Relaxed surfaces of RuCo3Sn6Te6 (R-3)

Miller indices refer to the conventional cell with roughly a = 13.0 Å, c = 15.9 Å. A slab's termination, or an adsorbate's site, needn't be the most stable one. Unless it was free, the lattice is the bulk crystal's, which may come from another functional.

A (10-11) slab (6 Co, 2 Ru, 12 Sn and 12 Te atoms), relaxed in r2SCAN with the first 16 atoms held:
32
Lattice="9.2081 0 0 0.0775 9.2078 0 0 0 22.2719" pbc="T T F"
Te 7.716 6.227 5.9
Te 1.595 3.116 5.954
Sn 1.52 6.135 6.095
Sn 8.019 3.371 6.294
Te 3.25 9.177 7.258
Te 4.593 3.298 7.55
Sn 6.193 9.145 7.711
Sn 4.67 6.078 7.99
Co 2.375 2.256 8.254
Co 2.354 6.941 8.345
Co 7.039 6.851 8.283
Ru 6.888 2.34 8.368
Sn 0.086 1.505 8.973
Sn 1.711 4.594 9.057
Te 0.082 7.778 9.103
Te 7.828 4.615 9.213
Sn 3.084 1.6 10.515
Te 6.066 1.427 10.612
Sn 6.245 7.553 10.617
Te 3.263 7.728 10.634
Te 0.096 1.393 12.191
Te 1.527 4.583 12.16
Sn 7.683 4.597 12.258
Sn 9.266 7.676 12.312
Co 6.961 2.172 12.757
Co 2.386 2.321 12.775
Ru 2.497 6.896 12.909
Co 6.919 6.974 12.873
Sn 4.694 3.112 13.184
Sn 3.174 0.079 13.503
Te 4.8 5.933 13.676
Te 6.18 0.02 13.823

A (10-11) slab with F added as an adsorbate (6 Co, 1 F, 2 Ru, 12 Sn and 12 Te atoms), relaxed in r2SCAN with the first 16 atoms held:
33
Lattice="9.2081 0 0 0.0775 9.2078 0 0 0 22.2719" pbc="T T F"
Te 6.278 9.206 5.926
Te 4.817 5.923 6.108
Sn 3.187 0.051 6.258
Sn 4.709 3.092 6.525
Co 2.394 2.308 6.94
Ru 2.529 6.883 6.908
Co 6.944 6.958 6.891
Co 6.971 2.157 6.989
Sn 7.701 4.579 7.507
Sn 0.086 7.661 7.474
Te 0.105 1.379 7.555
Te 1.546 4.563 7.61
Te 6.054 1.406 9.122
Sn 6.261 7.522 9.144
Sn 3.102 1.607 9.176
Te 3.309 7.723 9.198
Te 7.832 4.576 10.443
Sn 1.719 4.516 10.579
Te 0.111 7.76 10.615
Sn 0.121 1.456 10.856
Ru 6.935 2.289 11.42
Co 2.383 6.902 11.41
Co 2.399 2.244 11.497
Co 7.036 6.818 11.476
Sn 4.692 6.01 11.763
Sn 6.238 9.117 12.08
Te 4.627 3.257 12.271
Te 3.284 9.144 12.492
Sn 1.3 5.871 13.375
Sn 7.864 3.154 13.658
Te 1.535 3.034 13.831
Te 7.68 6.117 13.852
F 7.37 2.712 15.486

A (10-11) slab with F added as an adsorbate (6 Co, 1 F, 2 Ru, 12 Sn and 12 Te atoms), relaxed in r2SCAN with the first 16 atoms held:
33
Lattice="9.2081 0 0 0.0775 9.2078 0 0 0 22.2719" pbc="T T F"
Te 6.278 9.206 5.926
Te 4.817 5.923 6.108
Sn 3.187 0.051 6.258
Sn 4.709 3.092 6.525
Co 2.394 2.308 6.94
Ru 2.529 6.883 6.908
Co 6.944 6.958 6.891
Co 6.971 2.157 6.989
Sn 7.701 4.579 7.507
Sn 0.086 7.661 7.474
Te 0.105 1.379 7.555
Te 1.546 4.563 7.61
Te 6.054 1.406 9.122
Sn 6.261 7.522 9.144
Sn 3.102 1.607 9.176
Te 3.309 7.723 9.198
Te 7.806 4.604 10.472
Sn 1.727 4.552 10.595
Te 0.088 7.762 10.604
Sn 0.102 1.449 10.842
Co 2.358 6.928 11.332
Ru 6.909 2.285 11.438
Co 2.385 2.255 11.478
Co 7.022 6.835 11.542
Sn 4.634 6.057 12.046
Sn 6.188 9.113 12.077
Te 4.608 3.223 12.27
Te 3.239 9.158 12.478
Sn 8.031 3.382 13.467
Sn 1.655 6.007 13.502
Te 1.619 3.091 13.819
Te 7.752 6.219 13.892
F 3.848 6.065 14.092

A (10-11) slab (6 Co, 2 Ru, 12 Sn and 12 Te atoms), relaxed in r2SCAN with the first 16 atoms held:
32
Lattice="9.2081 0 0 0.0775 9.2078 0 0 0 22.2719" pbc="T T F"
Te 6.278 9.206 5.926
Te 4.817 5.923 6.108
Sn 3.187 0.051 6.258
Sn 4.709 3.092 6.525
Co 2.394 2.308 6.94
Ru 2.529 6.883 6.908
Co 6.944 6.958 6.891
Co 6.971 2.157 6.989
Sn 7.701 4.579 7.507
Sn 0.086 7.661 7.474
Te 0.105 1.379 7.555
Te 1.546 4.563 7.61
Te 6.054 1.406 9.122
Sn 6.261 7.522 9.144
Sn 3.102 1.607 9.176
Te 3.309 7.723 9.198
Te 7.829 4.574 10.459
Te 0.108 7.725 10.63
Sn 1.701 4.54 10.701
Sn 0.115 1.413 10.854
Ru 6.924 2.266 11.44
Co 2.374 6.888 11.399
Co 2.394 2.218 11.5
Co 7.012 6.808 11.462
Sn 4.671 6.006 11.756
Sn 6.198 9.09 12.074
Te 4.619 3.239 12.246
Te 3.258 9.129 12.511
Sn 8.055 3.353 13.459
Sn 1.541 6.118 13.666
Te 1.626 3.095 13.816
Te 7.725 6.192 13.834
